Relaxed structures: P63/mmc Mg(0001) on Pm-3m RuAl(111)

7 cells of Mg(0001) on 4 of RuAl(111), with [1-540] along [10-1]; the film is strained by +1.4% and +1.4% in the plane and −0.6% along its normal. The learned potential PET-MAD placed the film on the substrate, for up to three pairs of terminations. DFT then relaxed up to 6 Å on each side of the interface, with the rest of the substrate held and the rest of the film rigid, and the same atoms of each slab alone.

The interface (Al28Mg35Ru28), relaxed in r2SCAN+rVV10:
91
Lattice="8.4249 0 0 -4.2124 7.2962 0 0 0 38.4" pbc="T T F"
Al 2.107 1.214 7.593
Al 6.319 1.214 7.593
Al 0.001 4.862 7.593
Al 4.213 4.862 7.593
Ru -2.106 3.647 8.3
Ru 2.106 3.647 8.3
Ru -4.212 7.295 8.3
Ru 0 7.295 8.3
Al 0 2.432 9.208
Al 4.213 2.432 9.208
Al -2.106 6.08 9.208
Al 2.106 6.08 9.208
Ru 2.106 1.215 10.066
Ru 6.318 1.215 10.066
Ru -0.001 4.863 10.066
Ru 4.212 4.863 10.066
Al 0 0 10.904
Al 4.212 0 10.904
Al -2.106 3.648 10.904
Al 2.106 3.648 10.904
Ru 0 2.432 11.769
Ru 4.213 2.432 11.769
Ru -2.106 6.08 11.769
Ru 2.106 6.08 11.769
Al 2.106 1.216 12.622
Al 6.319 1.216 12.622
Al 0 4.864 12.622
Al 4.212 4.864 12.622
Ru 4.21 0.002 13.486
Ru 8.418 0.004 13.479
Ru 6.317 3.649 13.485
Ru 2.099 3.653 13.498
Al -2.116 6.085 14.327
Al -0.006 2.424 14.369
Al 4.214 2.43 14.369
Al 2.11 6.092 14.368
Ru 2.11 1.213 15.182
Ru 6.317 1.217 15.216
Ru -0.001 4.866 15.179
Ru 4.216 4.86 15.181
Al 4.226 0.011 16.049
Al 8.414 0.006 16.032
Al 2.107 3.646 16.047
Al 6.319 3.631 16.042
Ru -2.097 6.075 16.878
Ru -0.008 2.418 16.985
Ru 4.231 2.427 16.978
Ru 2.111 6.093 16.983
Al 2.13 1.278 17.689
Al 0.057 4.824 17.692
Al 4.157 4.828 17.689
Al 6.313 1.216 17.774
Ru -2.114 3.951 18.627
Ru -3.928 7.146 18.621
Ru -0.245 7.129 18.64
Ru 2.106 3.645 18.653
Mg -0.266 2.289 19.7
Mg 4.464 2.274 19.696
Mg 2.128 6.371 19.7
Mg 2.142 0.565 20.546
Mg -0.577 5.153 20.538
Mg 4.764 5.212 20.544
Mg 2.112 3.644 21.177
Mg 0.835 7.13 22.624
Mg -0.268 0.814 22.653
Mg 5.742 3.004 22.671
Mg -2.108 6.077 23.245
Mg 2.757 1.867 23.342
Mg 3.319 5.106 23.34
Mg 0.238 3.972 23.351
Mg 1.483 0.503 25.745
Mg 4.492 1.545 25.745
Mg -0.924 2.587 25.745
Mg 2.085 3.63 25.745
Mg 5.094 4.672 25.745
Mg -0.322 5.714 25.745
Mg 2.687 6.756 25.745
Mg -0.322 0.848 28.326
Mg 2.687 1.89 28.326
Mg 5.695 2.933 28.326
Mg 0.28 3.975 28.326
Mg 3.288 5.017 28.326
Mg -2.128 6.059 28.326
Mg 0.881 7.102 28.326
Mg 1.483 0.502 30.925
Mg 4.492 1.544 30.925
Mg -0.924 2.586 30.925
Mg 2.085 3.629 30.925
Mg 5.094 4.671 30.925
Mg -0.322 5.713 30.925
Mg 2.687 6.756 30.925

The strained slab of P63/mmc Mg(0001) alone (Mg35), relaxed in r2SCAN+rVV10:
35
Lattice="8.4249 0 0 -4.2124 7.2962 0 0 0 24" pbc="T T F"
Mg 1.476 0.526 6.8
Mg 4.485 1.569 6.8
Mg -0.931 2.611 6.8
Mg 2.078 3.653 6.8
Mg 5.087 4.695 6.8
Mg -0.329 5.737 6.799
Mg 2.68 6.78 6.799
Mg -0.311 0.871 9.436
Mg 2.698 1.914 9.436
Mg 5.707 2.956 9.436
Mg 0.291 3.999 9.436
Mg 3.3 5.041 9.436
Mg -2.116 6.083 9.436
Mg 0.893 7.126 9.436
Mg 1.484 0.523 11.998
Mg 4.493 1.566 11.998
Mg -0.923 2.608 11.998
Mg 2.086 3.65 11.998
Mg 5.095 4.693 11.998
Mg -0.321 5.735 11.998
Mg 2.688 6.777 11.998
Mg -0.321 0.869 14.579
Mg 2.688 1.911 14.579
Mg 5.696 2.953 14.579
Mg 0.28 3.996 14.579
Mg 3.289 5.038 14.579
Mg -2.127 6.08 14.579
Mg 0.882 7.122 14.579
Mg 1.484 0.523 17.178
Mg 4.493 1.565 17.178
Mg -0.923 2.607 17.178
Mg 2.086 3.649 17.178
Mg 5.095 4.692 17.178
Mg -0.321 5.734 17.178
Mg 2.688 6.776 17.178

The interface (Al28Mg35Ru28), relaxed in r2SCAN+rVV10:
91
Lattice="8.4249 0 0 -4.2124 7.2962 0 0 0 36" pbc="T T F"
Ru -0.001 2.429 6.533
Ru 4.212 2.429 6.533
Ru -2.107 6.077 6.533
Ru 2.106 6.077 6.533
Al 2.105 1.214 7.228
Al 6.317 1.214 7.228
Al -0.002 4.862 7.228
Al 4.211 4.862 7.228
Ru 2.104 3.645 7.998
Ru 6.317 3.645 7.998
Ru -0.002 7.294 7.998
Ru 4.21 7.294 7.998
Al 0 2.432 8.958
Al 4.213 2.432 8.958
Al -2.106 6.08 8.958
Al 2.106 6.08 8.958
Ru 2.107 1.216 9.799
Ru 6.32 1.216 9.799
Ru 0.001 4.864 9.799
Ru 4.214 4.864 9.799
Al 0 0 10.618
Al 4.212 0 10.618
Al -2.106 3.648 10.618
Al 2.106 3.648 10.618
Ru 0 2.432 11.489
Ru 4.212 2.432 11.489
Ru -2.106 6.08 11.489
Ru 2.106 6.08 11.489
Al 4.211 4.866 12.344
Al 2.11 1.216 12.394
Al 6.316 1.213 12.392
Al 0.002 4.868 12.393
Ru 0.002 0.008 13.199
Ru 4.21 0.002 13.218
Ru -2.101 3.648 13.196
Ru 2.102 3.646 13.201
Al 0.005 2.433 14.117
Al 4.217 2.414 14.101
Al -2.087 6.087 14.102
Al 2.099 6.087 14.098
Ru 4.218 4.863 14.852
Ru 2.114 1.213 14.977
Ru 6.318 1.212 14.972
Ru 0.004 4.873 14.975
Al 0 0.008 15.735
Al -2.094 3.647 15.731
Al 2.107 3.641 15.74
Al 4.219 0 15.808
Ru 0.003 2.434 16.836
Ru 4.23 2.455 16.832
Ru -2.126 6.076 16.84
Ru 2.139 6.055 16.84
Al 4.226 4.857 17.183
Al 2.114 1.23 17.42
Al 6.322 1.205 17.414
Al 0.001 4.873 17.416
Mg 2.333 3.789 18.681
Mg 6.127 3.77 18.672
Mg 4.201 7.041 18.674
Mg 4.219 1.717 19.427
Mg -1.47 6.456 19.422
Mg 1.451 6.457 19.422
Mg 0.027 2.426 19.47
Mg 7.12 1.066 21.744
Mg -0.594 4.318 21.71
Mg 1.902 2.13 21.755
Mg 4.206 0.048 21.938
Mg 4.899 3.289 21.883
Mg 2.446 5.174 21.911
Mg -3.114 6.377 21.891
Mg 2.436 0.45 24.419
Mg 5.445 1.493 24.419
Mg 0.029 2.535 24.419
Mg 3.038 3.577 24.419
Mg -2.378 4.62 24.419
Mg 0.631 5.662 24.419
Mg 3.64 6.704 24.419
Mg 4.243 0.102 27
Mg 7.252 1.144 27
Mg 1.836 2.186 27
Mg 4.845 3.229 27
Mg -0.571 4.271 27
Mg 2.438 5.313 27
Mg -2.978 6.356 27
Mg 2.437 0.45 29.599
Mg 5.446 1.492 29.599
Mg 0.03 2.535 29.599
Mg 3.039 3.577 29.599
Mg -2.377 4.619 29.599
Mg 0.632 5.662 29.599
Mg 3.64 6.704 29.599
